Relaxed structures from a DFT study of C on Al's site in ScAl7N8 (Cm)

They can include metastable forms and reference structures, such as a clean host or a free molecule. Learned potentials proposed many of the starting structures, and made any amorphous part.

A periodic cell (Al27CN32Sc4, charge +1), relaxed in r2SCAN:
64
Lattice="-5.0116 6.3218 5.4805 5.0116 6.3218 -5.4805 -5.0257 6.3218 -5.484" pbc="T T T"
Al -0.055 11.041 -8.221
N -0.634 9.469 -7.415
Al -2.5 9.515 -7.286
C -2.415 12.645 -7.284
N -0.848 12.644 -7.335
Al -2.501 15.774 -7.283
N -2.856 12.642 -5.805
N -2.926 6.324 -5.476
Al 0.022 6.322 -5.453
N 2.079 9.442 -5.459
Al -5.004 9.483 -5.46
N -3.046 9.463 -5.463
Sc 0.007 9.457 -5.475
Sc -4.973 12.645 -5.517
Al -0.058 12.646 -5.464
Al -5.005 15.807 -5.46
N -3.047 15.827 -5.461
Al -2.448 11.051 -4.615
Al -2.45 14.236 -4.618
Al -2.468 7.882 -4.508
Al 2.567 7.851 -4.524
N -5.608 7.985 -4.509
N -5.606 10.992 -4.521
N -0.593 11.143 -4.513
N -5.607 14.297 -4.521
N -5.609 17.305 -4.51
N -0.562 7.801 -4.446
Al -4.995 11.055 -2.755
N -3.077 11.068 -2.791
Al -4.995 14.234 -2.756
N -3.078 14.221 -2.793
N -3.146 4.747 -2.699
Al 0.05 4.819 -2.685
Al 0.051 7.827 -2.684
Al -5.065 7.926 -2.74
N -3.145 7.898 -2.699
Al 0.03 11.07 -2.748
N 2.046 5.017 -2.562
N 2.046 7.632 -2.567
N -0.614 12.644 -1.958
N -0.684 6.323 -1.896
N -5.646 9.498 -1.936
Al -2.502 12.645 -1.877
Al -2.448 3.157 -1.84
N -0.508 3.186 -1.838
Al -2.544 6.323 -1.816
Al -2.448 9.488 -1.839
N -0.508 9.46 -1.838
Al -7.453 12.644 -1.832
N -5.539 12.645 -1.827
N -3.117 6.323 0.009
Sc -5.004 9.509 0.004
N -2.933 9.527 0.022
Sc -10.01 12.645 -0.027
N -3.036 12.643 -0.012
Al -2.472 4.728 0.931
Al -2.473 7.918 0.93
N -5.606 7.826 0.969
Al -7.48 11.087 0.973
Al -2.446 11.116 0.96
N -5.575 11.166 1.034
Al -4.982 7.898 2.733
N -3.071 4.716 2.751
N -3.071 7.929 2.751

A periodic cell (Al27CN32Sc4, charge -1), relaxed in r2SCAN:
64
Lattice="-5.0116 6.3218 5.4805 5.0116 6.3218 -5.4805 -5.0257 6.3218 -5.484" pbc="T T T"
Al 0.014 10.979 -8.196
N -0.566 9.398 -7.418
Al -2.548 15.838 -7.365
Al -2.438 9.588 -7.209
N -0.756 12.464 -7.202
C -2.1 11.816 -6.792
N -2.833 12.558 -5.698
N 2.091 9.511 -5.559
Sc -4.923 12.636 -5.55
N 1.973 6.341 -5.489
Sc 4.994 6.316 -5.472
Sc 0.022 9.458 -5.462
Al -5.003 15.8 -5.459
N -3.037 15.816 -5.482
Al 0.02 6.332 -5.449
N -3.103 9.402 -5.418
Al -5.023 9.466 -5.448
Al -2.429 14.184 -4.656
Al -2.408 11.001 -4.646
N -0.66 7.799 -4.491
Al -2.534 7.855 -4.494
N -5.643 7.975 -4.489
Al 2.514 7.951 -4.541
N -5.606 10.991 -4.521
N -5.585 14.279 -4.528
N -5.608 17.285 -4.471
N -0.542 11.122 -4.44
N 1.836 8.146 -2.876
Al -4.988 11.032 -2.759
N -3.077 11.044 -2.779
Al -4.964 14.194 -2.767
N -3.055 14.2 -2.823
N -3.096 4.74 -2.736
Al 0.079 4.823 -2.692
Al -5.177 7.859 -2.689
N -3.203 7.875 -2.672
Al 0.045 7.926 -2.746
Al 0.043 11.082 -2.697
N 2.017 4.89 -2.581
Al -2.433 3.157 -1.884
N -0.656 6.359 -1.932
N -5.664 9.492 -1.927
Al -2.503 12.63 -1.88
N -0.617 12.668 -1.934
N -0.513 3.187 -1.843
Al -2.521 6.323 -1.823
Al -2.489 9.486 -1.815
N -0.58 9.503 -1.796
N -5.531 12.626 -1.825
Al -7.452 12.688 -1.822
N -3.056 6.341 0.02
Sc -5.015 9.498 0.002
N -7.982 12.623 0.001
Al -4.979 6.28 0.075
N -2.951 9.531 0.052
Al -2.464 4.743 0.933
Al -7.475 11.077 0.944
N -5.575 7.802 0.973
Al -2.451 7.936 0.963
Al -2.458 11.123 1.014
N -5.574 11.164 1.021
Al -4.952 7.911 2.75
N -3.064 4.831 2.757
N -3.044 7.956 2.781

A periodic cell (Al27CN32Sc4, charge -3), relaxed in r2SCAN:
64
Lattice="-5.0116 6.3218 5.4805 5.0116 6.3218 -5.4805 -5.0257 6.3218 -5.484" pbc="T T T"
Al 0.033 11.047 -8.223
Al -2.503 9.489 -7.358
N -0.602 9.476 -7.409
N -0.035 12.644 -7.288
C -3.259 13.259 -5.761
N -3.315 11.976 -5.717
Al 0.085 6.331 -5.473
N -3 9.349 -5.49
Al -4.945 9.491 -5.466
Sc 0.031 9.486 -5.485
N 2.081 9.501 -5.543
Al -4.926 15.765 -5.474
N -2.99 15.957 -5.492
Al -2.414 7.847 -4.552
Al -2.441 10.894 -4.559
Al -2.374 14.428 -4.562
N -0.547 7.807 -4.533
Al 2.567 7.929 -4.544
N -5.586 7.986 -4.517
N -5.62 10.905 -4.464
N -0.583 11.18 -4.5
N -5.628 14.368 -4.459
N -5.577 17.286 -4.518
N 1.868 4.494 -2.915
N 1.9 8.11 -2.879
N -3.058 4.658 -2.796
Al 0.08 4.776 -2.753
N -3.059 7.984 -2.799
Al -4.962 11.036 -2.761
N -3.047 11.045 -2.76
N -3.041 14.249 -2.768
Al -4.96 14.251 -2.761
Al -4.984 7.918 -2.741
Al 0.103 7.855 -2.72
Al 0.06 11.08 -2.733
N -0.785 6.313 -2.087
N -0.602 12.65 -1.955
Al -2.407 3.177 -1.854
Al -2.729 6.321 -1.894
Al -7.51 9.477 -1.871
N -5.612 9.491 -1.931
Al -2.395 9.466 -1.865
Al -2.478 12.649 -1.894
N -0.516 3.151 -1.82
N -0.506 9.499 -1.835
Al -7.423 12.643 -1.83
N -5.499 12.643 -1.843
Sc -0.269 6.322 -0.135
N -2.906 9.463 -0.078
Al -4.911 6.339 0.022
Sc -4.948 9.519 -0.014
Sc -10.024 12.637 -0.009
N -2.985 12.643 -0.041
N -7.95 12.652 -0.019
N -2.922 6.321 0.075
Al -2.434 11.026 0.927
Al -7.431 11.131 0.928
N -5.573 11.181 0.934
Al -2.439 4.691 0.969
N -5.52 7.844 0.994
Al -2.447 7.953 0.974
N -3.057 4.792 2.763
Al -4.934 7.902 2.763
N -3.048 7.85 2.776

A periodic cell (Al27CN32Sc4, charge -2, atomic moments summing to 0.6 μB), relaxed in r2SCAN:
64
Lattice="-5.0116 6.3218 5.4805 5.0116 6.3218 -5.4805 -5.0257 6.3218 -5.484" pbc="T T T"
Al 0.035 11.056 -8.217
Al -2.512 9.487 -7.364
N -0.609 9.477 -7.422
N -0.03 12.646 -7.276
N -3.193 11.988 -5.765
C -3.081 13.21 -5.791
Al 0.073 6.328 -5.486
N -3.019 9.353 -5.495
Al -4.965 9.461 -5.467
Sc 0.035 9.482 -5.5
N 2.087 9.493 -5.526
Al -4.961 15.822 -5.475
N -3.022 15.951 -5.493
Al -2.43 7.845 -4.563
N -0.563 7.806 -4.547
Al 2.552 7.914 -4.517
N -5.602 7.985 -4.498
Al -2.429 10.848 -4.53
N -5.593 10.923 -4.489
N -0.583 11.169 -4.502
N -5.583 14.354 -4.498
Al -2.389 14.483 -4.521
N -5.592 17.303 -4.504
N 1.852 4.508 -2.899
N -3.05 4.663 -2.79
Al 0.061 4.767 -2.767
Al 0.065 7.872 -2.756
N -3.05 7.982 -2.798
N 1.875 8.082 -2.839
Al -4.97 11.035 -2.757
N -3.056 11.045 -2.763
N -3.051 14.248 -2.764
Al -4.966 14.253 -2.762
Al -4.978 7.915 -2.733
Al 0.063 11.082 -2.736
N -0.753 6.32 -2.048
N -0.604 12.65 -1.96
Al -2.726 6.324 -1.884
Al -7.521 9.48 -1.87
N -5.621 9.491 -1.932
Al -2.401 9.467 -1.859
N -5.508 12.645 -1.857
Al -2.48 12.647 -1.889
N -0.52 3.146 -1.819
Al -2.409 3.177 -1.841
N -0.512 9.504 -1.835
Al -7.432 12.643 -1.836
Sc -0.251 6.312 -0.109
N -2.899 9.467 -0.068
Al -4.906 6.336 0.03
Sc -4.944 9.517 -0.016
N -2.999 12.644 -0.038
N -7.966 12.651 -0.028
N -2.904 6.321 0.08
Al -2.449 11.041 0.942
Al -7.448 11.134 0.921
N -5.589 11.179 0.93
Al -2.435 4.689 0.966
N -5.55 7.841 0.989
Al -2.43 7.955 0.963
N -3.052 4.785 2.753
Al -4.935 7.899 2.756
N -3.042 7.852 2.755
Sc -5.014 6.325 5.476

A periodic cell (Al27CN32Sc4, atomic moments summing to 0.6 μB), relaxed in r2SCAN:
64
Lattice="-5.0116 6.3218 5.4805 5.0116 6.3218 -5.4805 -5.0257 6.3218 -5.484" pbc="T T T"
Al 0.008 10.974 -8.202
N -0.604 9.418 -7.392
Al -2.549 15.827 -7.367
Al -2.476 9.453 -7.252
N -0.79 12.481 -7.232
C -2.195 12.11 -6.989
N -2.803 12.504 -5.731
N 2.11 9.504 -5.558
N 1.98 6.337 -5.47
Al -5.011 9.476 -5.455
Sc -4.92 12.642 -5.541
Al -5.001 15.799 -5.461
N -3.034 15.809 -5.481
Al 0.024 6.329 -5.437
N -3.062 9.436 -5.439
Sc 0.045 9.433 -5.448
Al 0.013 12.595 -5.414
Al -2.426 14.192 -4.651
N -0.656 7.791 -4.482
Al -2.524 7.857 -4.495
Al 2.531 7.95 -4.535
N -5.619 7.983 -4.501
N -5.593 10.998 -4.521
Al -2.438 10.987 -4.54
N -0.576 11.105 -4.471
N -5.587 14.28 -4.518
N -5.602 17.283 -4.472
N 1.844 8.119 -2.866
Al -4.972 14.204 -2.753
N -3.059 14.202 -2.82
N -3.103 4.74 -2.73
Al 0.081 4.83 -2.672
Al -5.148 7.888 -2.708
N -3.195 7.884 -2.672
Al 0.045 7.925 -2.741
Al -5.003 11.041 -2.746
N -3.094 11.047 -2.746
Al 0.035 11.074 -2.713
N 2.09 4.903 -2.484
Al -2.421 3.16 -1.883
N -0.651 6.359 -1.917
N -5.664 9.495 -1.925
Al -2.508 12.637 -1.859
N -0.625 12.656 -1.942
N -0.489 3.186 -1.85
Al -2.52 6.322 -1.825
Al -2.486 9.482 -1.794
N -0.581 9.502 -1.798
N -5.535 12.633 -1.814
Al -7.453 12.657 -1.822
N -3.074 6.332 0.01
Sc -5.019 9.498 0.007
N -7.974 12.622 0.002
Sc -0.009 12.634 0.001
N -2.951 9.529 0.073
Al -2.457 4.74 0.925
Al -2.453 7.917 0.948
N -5.582 7.793 0.966
Al -7.47 11.074 0.951
Al -2.439 11.123 1.008
N -5.558 11.163 1.042
N -3.07 4.815 2.743
Al -4.97 7.891 2.74
N -3.061 7.916 2.762

A periodic cell (Al27CN32Sc4, charge -5), relaxed in r2SCAN:
64
Lattice="-5.0116 6.3218 5.4805 5.0116 6.3218 -5.4805 -5.0257 6.3218 -5.484" pbc="T T T"
Al 0.052 11.106 -8.204
N -0.658 9.563 -7.413
Al -2.583 9.691 -7.284
N -0.14 12.662 -7.272
N -3.295 11.59 -6.221
Al -0.787 12.73 -5.556
Al 0.076 6.332 -5.473
Sc 0.022 9.54 -5.493
N 2.092 9.536 -5.509
C -2.766 12.773 -5.503
Al -4.978 15.836 -5.493
N -3.07 15.902 -5.485
N -3.027 9.255 -5.424
Al -4.916 9.495 -5.429
N -0.544 7.818 -4.561
Al -2.565 10.988 -4.595
Al -2.409 7.798 -4.539
N -5.602 8.007 -4.471
Al 2.559 7.956 -4.535
N -0.635 11.141 -4.495
Al -2.575 14.319 -4.531
N -5.495 14.386 -4.48
N -5.563 17.342 -4.519
N -5.547 10.915 -4.415
N 1.709 4.267 -3.217
N 1.888 8.131 -2.879
N -3.038 4.706 -2.764
N -3.043 7.935 -2.785
Al 0.099 7.908 -2.78
Al 0.074 11.117 -2.786
Al 0.086 4.825 -2.733
Al -4.972 7.921 -2.693
Al -4.966 11.033 -2.691
N -3.073 11.028 -2.721
Al -4.993 14.311 -2.726
N -3.091 14.313 -2.669
N -0.676 6.388 -2.053
N -0.601 12.677 -1.971
Al -2.377 9.453 -1.919
N -0.489 9.533 -1.872
Al -2.487 12.668 -1.935
Al -2.395 3.207 -1.816
N -0.511 3.179 -1.771
Al -2.596 6.343 -1.806
Al -7.502 9.465 -1.837
N -5.595 9.491 -1.835
Al -7.434 12.665 -1.835
N -5.513 12.672 -1.831
Sc 0.045 6.273 -0.098
N -2.788 9.409 -0.148
N -2.983 12.652 -0.059
Sc 0.004 0.053 -0.017
N -7.974 12.618 -0.025
N -2.641 6.325 0.052
Sc -4.843 9.525 0.128
Al -2.402 11.005 0.816
Al -2.341 7.908 0.944
Al -7.473 11.089 0.921
N -5.642 11.215 0.936
Al -2.382 4.756 0.954
N -5.64 7.929 1.049
Al -4.904 7.945 2.744
N -3.032 4.795 2.763
N -3.012 7.868 2.763

A periodic cell (Al27CN32Sc4, charge -4, atomic moments summing to 0.5 μB), relaxed in r2SCAN:
64
Lattice="-5.0116 6.3218 5.4805 5.0116 6.3218 -5.4805 -5.0257 6.3218 -5.484" pbc="T T T"
Al 0.042 11.093 -8.204
N -0.633 9.531 -7.403
Al -2.546 9.566 -7.322
N -0.118 12.661 -7.265
N -3.268 11.688 -6.091
Al 0.075 6.332 -5.48
N -3.042 9.261 -5.459
Sc 0.046 9.53 -5.488
N 2.106 9.532 -5.513
Al -0.732 12.723 -5.542
C -2.77 12.838 -5.519
Al -4.971 15.843 -5.486
N -3.053 15.908 -5.497
Al -4.945 9.48 -5.447
N -0.552 7.818 -4.563
Al -2.535 10.898 -4.58
Al -2.417 7.806 -4.547
Al 2.557 7.946 -4.529
N -5.603 7.995 -4.482
N -0.655 11.143 -4.494
N -5.52 14.404 -4.473
Al -2.549 14.375 -4.505
N -5.568 17.338 -4.514
N -5.543 10.921 -4.446
N 1.801 4.385 -3.073
N 1.879 8.123 -2.872
N -3.041 4.698 -2.773
Al 0.087 4.8 -2.752
N -3.04 7.948 -2.786
Al 0.088 7.897 -2.779
Al 0.065 11.111 -2.777
Al -4.97 7.915 -2.711
Al -4.968 11.036 -2.719
N -3.069 11.042 -2.742
Al -4.98 14.295 -2.73
N -3.081 14.294 -2.676
N -0.67 6.363 -2.052
N -0.602 12.672 -1.972
Al -7.515 9.478 -1.864
N -5.61 9.489 -1.883
Al -2.387 9.463 -1.894
N -0.499 9.527 -1.86
Al -2.484 12.663 -1.906
Al -2.395 3.204 -1.823
N -0.51 3.17 -1.793
Al -2.616 6.338 -1.814
Al -7.435 12.655 -1.841
N -5.514 12.662 -1.843
Sc -0.019 6.315 -0.089
N -2.842 9.442 -0.116
Sc 0.008 0.038 -0.019
N -2.642 6.333 0.048
N -7.965 12.619 -0.029
N -2.99 12.651 -0.046
Sc -4.899 9.512 0.054
Al -2.381 4.757 0.944
Al -2.364 7.919 0.937
Al -2.418 11.019 0.864
Al -7.459 11.097 0.92
N -5.613 11.197 0.93
N -5.632 7.926 1.043
N -3.043 4.797 2.746
Al -4.917 7.933 2.741
N -3.021 7.864 2.755

A periodic cell (Al27CN32Sc4, charge +1), relaxed in r2SCAN:
64
Lattice="-5.0116 6.3218 5.4805 5.0116 6.3218 -5.4805 -5.0257 6.3218 -5.484" pbc="T T T"
Al 0.037 11.036 -8.206
N -0.636 9.506 -7.369
Al -2.528 9.505 -7.329
Al -2.45 12.643 -7.337
N -0.532 12.643 -7.33
Al -2.528 15.781 -7.329
N -3.161 6.32 -5.48
N 2.414 6.321 -5.463
Sc -0.021 9.396 -5.464
Al -4.988 9.545 -5.454
N -3.034 9.501 -5.472
N 2.055 9.49 -5.484
Sc -5.021 12.643 -5.474
N -2.945 12.643 -5.498
Al -4.988 15.741 -5.455
N -3.034 15.785 -5.472
C -0.54 6.319 -5.419
N -0.636 7.507 -4.71
Al -2.652 7.857 -4.58
Al 2.607 7.925 -4.552
N -5.545 8.088 -4.473
Al -2.467 11.086 -4.532
N -0.579 11.111 -4.523
Al -2.467 14.2 -4.532
N -5.546 17.197 -4.473
N -5.609 11.021 -4.418
N -5.61 14.266 -4.419
Al 0.015 4.83 -2.781
N 1.912 4.756 -2.765
Al 0.015 7.812 -2.783
N 1.912 7.886 -2.766
Al 0.046 11.065 -2.761
N -3.061 4.725 -2.733
Al -4.974 7.928 -2.725
N -3.061 7.917 -2.734
N -3.102 11.065 -2.709
N -3.102 14.221 -2.71
Al -4.999 11.027 -2.641
Al -5 14.26 -2.643
N -0.577 12.643 -2.033
N -0.521 3.208 -1.881
N -0.648 6.321 -1.941
N -0.522 9.433 -1.883
N -5.647 9.458 -1.888
Al -2.444 3.158 -1.828
Al -2.527 6.321 -1.836
Al -2.444 9.483 -1.828
Al -7.61 12.643 -1.768
Al -2.464 12.643 -1.835
N -5.597 12.644 -1.396
Al -5.002 6.321 0.017
N -3.045 6.321 0.015
N -2.957 9.474 -0.003
Sc -5.033 9.568 0.018
Sc -0.262 12.642 -0.004
N -5.648 11.455 0.774
Al -2.472 4.736 0.95
Al -2.473 7.906 0.949
Al -2.406 11.039 0.929
Al -7.664 11.106 0.902
N -5.59 7.852 0.958
Al -4.965 7.899 2.72
N -3.053 4.746 2.767
N -3.053 7.896 2.767

A periodic cell (Al27CN32Sc4, charge -1), relaxed in r2SCAN:
64
Lattice="-5.0116 6.3218 5.4805 5.0116 6.3218 -5.4805 -5.0257 6.3218 -5.484" pbc="T T T"
Al 0.048 11.03 -8.193
N -0.594 9.467 -7.39
Al -2.479 9.463 -7.346
Al -2.407 12.642 -7.318
N -0.506 12.642 -7.319
Sc -0.038 9.285 -5.452
N 2.035 9.439 -5.503
Al -4.961 9.478 -5.501
N -3.004 9.471 -5.493
N -2.906 12.642 -5.49
Al -4.961 15.806 -5.5
N -3.004 15.814 -5.493
Sc -4.998 12.642 -5.353
Al -2.641 7.821 -4.59
Al 2.624 7.898 -4.551
Al -2.425 11.057 -4.566
N -0.541 11.072 -4.582
Al -2.425 14.227 -4.567
N -5.514 8.033 -4.477
N -5.619 10.902 -4.54
N -5.619 14.381 -4.539
N -5.515 17.251 -4.477
N -0.724 7.545 -4.448
C -0.168 6.322 -4.226
N -3.065 11.031 -2.776
Al -4.992 11.056 -2.772
Al 0.056 11.058 -2.8
Al -4.992 14.228 -2.771
N -3.065 14.253 -2.776
N -3.062 4.741 -2.722
N 1.993 4.743 -2.729
Al 0.101 4.854 -2.677
Al 0.102 7.785 -2.677
Al -4.964 7.932 -2.712
N -3.062 7.899 -2.722
N 1.994 7.897 -2.729
N -5.592 12.641 -2.097
N -0.61 12.642 -2.112
N -0.503 3.181 -1.873
Al -7.491 9.499 -1.866
N -5.606 9.495 -1.909
N -0.503 9.459 -1.873
Al -7.428 12.641 -1.877
Al -2.51 12.642 -1.889
Al -2.431 3.155 -1.847
Al -2.509 6.32 -1.797
N -0.64 6.32 -1.758
Al -2.432 9.485 -1.848
N -8.118 12.642 -0.098
Sc -0.222 12.642 -0.085
Al -4.98 6.32 0.012
N -3.048 6.321 0.036
N -2.977 9.523 -0.022
Sc -5.05 9.678 0.028
N -2.564 12.642 -0.028
Al -2.469 4.697 0.919
N -5.552 7.891 0.898
Al -2.469 7.944 0.919
Al -7.651 11.142 0.892
Al -2.387 11.064 0.93
N -5.734 11.417 1.037
N -3.069 4.726 2.72
Al -4.955 7.904 2.681
N -3.069 7.914 2.721

A periodic cell (Al27CN32Sc4, charge -3), relaxed in r2SCAN:
64
Lattice="-5.0116 6.3218 5.4805 5.0116 6.3218 -5.4805 -5.0257 6.3218 -5.484" pbc="T T T"
Al -0.036 11.026 -8.197
N -0.62 9.438 -7.417
Al -2.477 9.44 -7.308
Al -2.413 12.654 -7.295
N -0.522 12.663 -7.307
Al -2.537 15.808 -7.341
Sc 0.005 9.385 -5.474
Al -4.969 9.474 -5.487
N -3.052 9.477 -5.487
N 2.097 9.473 -5.496
N -2.924 12.66 -5.472
N -3.112 15.79 -5.503
Sc -5.003 12.669 -5.427
Al -2.495 7.849 -4.558
Al 2.598 7.917 -4.553
N -5.6 10.946 -4.568
Al -2.44 11.052 -4.57
N -0.569 11.156 -4.564
Al -2.444 14.256 -4.57
C 0.333 5.223 -4.502
N -5.548 8.045 -4.477
N -5.609 14.344 -4.522
N -5.599 17.271 -4.465
N -0.706 7.959 -4.393
Al 0.027 7.855 -2.773
N -3.072 11.034 -2.768
Al -5.006 11.061 -2.79
Al 0.04 11.075 -2.797
Al -4.999 14.207 -2.753
N -3.068 14.255 -2.77
N -3.145 4.724 -2.69
Al -4.979 7.934 -2.736
N -3.099 7.895 -2.714
N 1.951 7.871 -2.734
N 2.042 4.728 -2.603
Al 0.13 4.852 -2.611
N -5.618 12.624 -2.109
N -0.592 12.662 -2.096
N -5.669 9.497 -1.984
N -0.517 3.186 -1.86
N -0.643 6.344 -1.857
Al -2.409 9.465 -1.865
Al -2.487 12.652 -1.896
Al -2.443 3.165 -1.843
Al -2.524 6.316 -1.838
N -0.507 9.508 -1.843
Al -7.439 12.633 -1.846
N -2.863 9.444 -0.056
Sc -4.976 9.644 -0.075
N -8.092 12.644 -0.051
Sc -0.241 12.643 -0.056
N -2.509 12.701 -0.062
N -3.033 6.317 0.021
Al -4.976 6.351 0.013
Al -0.035 9.502 0.006
Al -2.45 4.717 0.922
N -5.571 7.895 0.911
Al -2.451 7.925 0.925
Al -7.734 11.093 0.92
Al -2.643 11.105 0.9
N -5.92 11.129 1.014
N -3.083 4.73 2.714
Al -4.963 7.918 2.677
N -3.078 7.907 2.727

A periodic cell (Al27CN32Sc4, charge -3, atomic moments summing to 1.2 μB), relaxed in r2SCAN:
64
Lattice="-5.0116 6.3218 5.4805 5.0116 6.3218 -5.4805 -5.0257 6.3218 -5.484" pbc="T T T"
Al -0.029 11.034 -8.201
N -0.638 9.453 -7.432
Al -2.496 9.464 -7.326
Al -2.436 12.653 -7.3
N -0.537 12.658 -7.303
Al -2.528 15.813 -7.337
N 2.556 6.412 -5.545
Sc -0.001 9.37 -5.485
Al -4.958 9.468 -5.471
N -3.043 9.486 -5.49
N 2.091 9.481 -5.491
N -2.935 12.657 -5.474
N -3.087 15.804 -5.499
Sc -5.012 12.653 -5.439
Al -2.489 7.857 -4.557
N -5.596 10.938 -4.554
Al -2.441 11.056 -4.565
N -0.566 11.138 -4.563
Al -2.452 14.248 -4.566
Al 2.616 7.935 -4.548
N -5.601 14.35 -4.545
N -5.596 17.273 -4.466
N -0.698 7.958 -4.374
N -5.534 8.055 -4.448
N -3.07 11.042 -2.759
Al -5.003 11.069 -2.767
Al 0.043 11.065 -2.797
Al -5.006 14.221 -2.77
N -3.073 14.259 -2.769
N -3.14 4.731 -2.688
Al 0.066 4.768 -2.668
Al -4.974 7.934 -2.716
N -3.092 7.9 -2.703
Al 0.024 7.881 -2.748
N 1.95 7.883 -2.731
N 1.98 4.751 -2.643
N -5.636 12.644 -2.144
N -0.582 12.641 -2.093
N -0.614 6.321 -1.889
N -5.658 9.499 -1.948
Al -2.417 9.477 -1.854
Al -2.474 12.661 -1.89
N -0.519 3.138 -1.824
Al -2.442 3.161 -1.837
Al -2.504 6.317 -1.843
N -0.513 9.511 -1.827
Al -7.444 12.646 -1.849
N -8.081 12.659 -0.053
Al -4.973 6.326 0.011
N -3.02 6.32 0.016
N -2.896 9.454 -0.046
Al -0.014 9.513 0.009
Sc -4.986 9.579 -0.032
Sc -0.236 12.651 -0.047
C -4.719 11.584 0.717
Al -2.446 4.718 0.929
N -5.58 7.847 0.925
Al -2.443 7.93 0.926
Al -7.702 11.111 0.923
Al -2.661 11.142 0.887
N -5.892 11.072 1.172
N -3.081 4.729 2.718
Al -4.965 7.894 2.69
N -3.083 7.918 2.718

A periodic cell (Al27CN32Sc4, charge -2, atomic moments summing to 0.6 μB), relaxed in r2SCAN:
64
Lattice="-5.0116 6.3218 5.4805 5.0116 6.3218 -5.4805 -5.0257 6.3218 -5.484" pbc="T T T"
Al 0.037 11.027 -8.184
N -0.612 9.462 -7.397
Al -2.493 9.465 -7.337
Al -2.421 12.64 -7.312
N -0.52 12.64 -7.307
Sc -0.041 9.267 -5.453
N 2.047 9.433 -5.494
Al -4.963 9.473 -5.494
N -3.011 9.465 -5.482
N -2.914 12.64 -5.481
Al -4.963 15.808 -5.493
N -3.011 15.815 -5.482
Sc -5.008 12.639 -5.352
Al -2.601 7.818 -4.561
Al -2.433 11.05 -4.559
N -0.556 11.077 -4.568
Al -2.433 14.23 -4.559
N -0.726 7.59 -4.452
Al 2.619 7.882 -4.547
N -5.518 8.032 -4.467
N -5.621 10.9 -4.537
N -5.621 14.38 -4.538
N -5.518 17.248 -4.466
C -0.069 6.325 -4.308
N -3.067 11.032 -2.766
Al 0.052 11.048 -2.795
Al -5 11.055 -2.768
Al -4.999 14.226 -2.769
N -3.066 14.247 -2.765
N -3.084 4.739 -2.697
N 1.985 4.744 -2.721
Al 0.075 4.893 -2.722
Al 0.075 7.746 -2.72
Al -4.977 7.932 -2.704
N -3.087 7.9 -2.697
N 1.985 7.893 -2.72
N -5.61 12.641 -2.126
N -0.588 12.64 -2.111
N -0.505 3.181 -1.86
Al -7.504 9.494 -1.857
N -5.624 9.497 -1.917
N -0.505 9.455 -1.859
Al -7.434 12.64 -1.862
Al -2.483 12.639 -1.884
Al -2.429 3.156 -1.839
Al -2.521 6.32 -1.787
Al -2.429 9.481 -1.837
N -0.662 6.318 -1.739
N -8.101 12.64 -0.074
Sc -0.208 12.638 -0.077
Al -4.987 6.318 0.023
N -3.055 6.317 0.049
N -2.965 9.525 -0.012
Sc -5.052 9.689 0.027
N -2.484 12.64 -0.041
Al -2.472 4.691 0.927
N -5.568 7.879 0.913
Al -2.471 7.945 0.927
Al -7.607 11.141 0.919
Al -2.391 11.075 0.933
N -5.73 11.369 1.024
N -3.074 4.721 2.727
Al -4.958 7.91 2.685
N -3.073 7.916 2.726

A periodic cell (Al27CN32Sc4, atomic moments summing to 0.6 μB), relaxed in r2SCAN:
64
Lattice="-5.0116 6.3218 5.4805 5.0116 6.3218 -5.4805 -5.0257 6.3218 -5.484" pbc="T T T"
Al 0.028 11.059 -8.231
N -0.616 9.493 -7.435
Al -2.498 9.454 -7.327
Al -2.434 12.64 -7.28
N -0.519 12.646 -7.31
Al -4.98 9.434 -5.482
N -2.977 9.425 -5.456
Sc -0.032 9.377 -5.492
N 2.03 9.46 -5.503
N -2.961 12.643 -5.463
Al -4.982 15.852 -5.487
N -2.98 15.859 -5.455
Sc -5.05 12.645 -5.399
N 1.648 6.319 -5.275
C 0.227 6.324 -4.789
Al -2.406 7.804 -4.564
N -5.629 10.886 -4.562
N -5.625 14.402 -4.559
N -0.432 7.555 -4.509
N -5.645 7.941 -4.526
Al 2.504 7.926 -4.498
Al -2.466 11.064 -4.538
N -0.581 11.121 -4.528
Al -2.463 14.221 -4.539
N -5.643 17.341 -4.521
N -3.051 4.747 -2.763
Al -4.986 7.908 -2.756
N -3.054 7.896 -2.764
Al -5.017 11.029 -2.797
Al -5.013 14.251 -2.795
N 1.957 4.74 -2.677
Al 0.072 4.785 -2.662
Al 0.071 7.856 -2.661
N 1.957 7.897 -2.678
N -3.106 11.021 -2.743
Al -0.017 11.09 -2.749
N -3.101 14.263 -2.744
N -5.574 12.64 -2.159
N -5.637 9.468 -1.953
N -0.529 3.161 -1.85
N -0.614 6.32 -1.869
N -0.538 9.478 -1.853
Al -7.389 12.642 -1.897
N -0.763 12.643 -1.924
Al -2.452 3.164 -1.845
Al -2.499 6.322 -1.832
Al -7.52 9.508 -1.847
Al -2.46 9.479 -1.84
Al -2.714 12.642 -1.832
N -7.933 12.642 -0.063
Al -4.973 6.317 0.016
N -3.021 6.321 0.015
N -2.989 9.501 -0.017
Sc -5.05 9.584 -0.012
Al -2.487 4.703 0.932
N -5.59 7.838 0.95
Al -2.482 7.936 0.931
Al -7.416 11.158 0.917
Al -2.505 11.036 0.982
N -5.444 11.403 0.974
N -3.116 4.75 2.743
Al -5.026 7.871 2.729
N -3.113 7.893 2.742
Sc -4.966 6.317 5.426
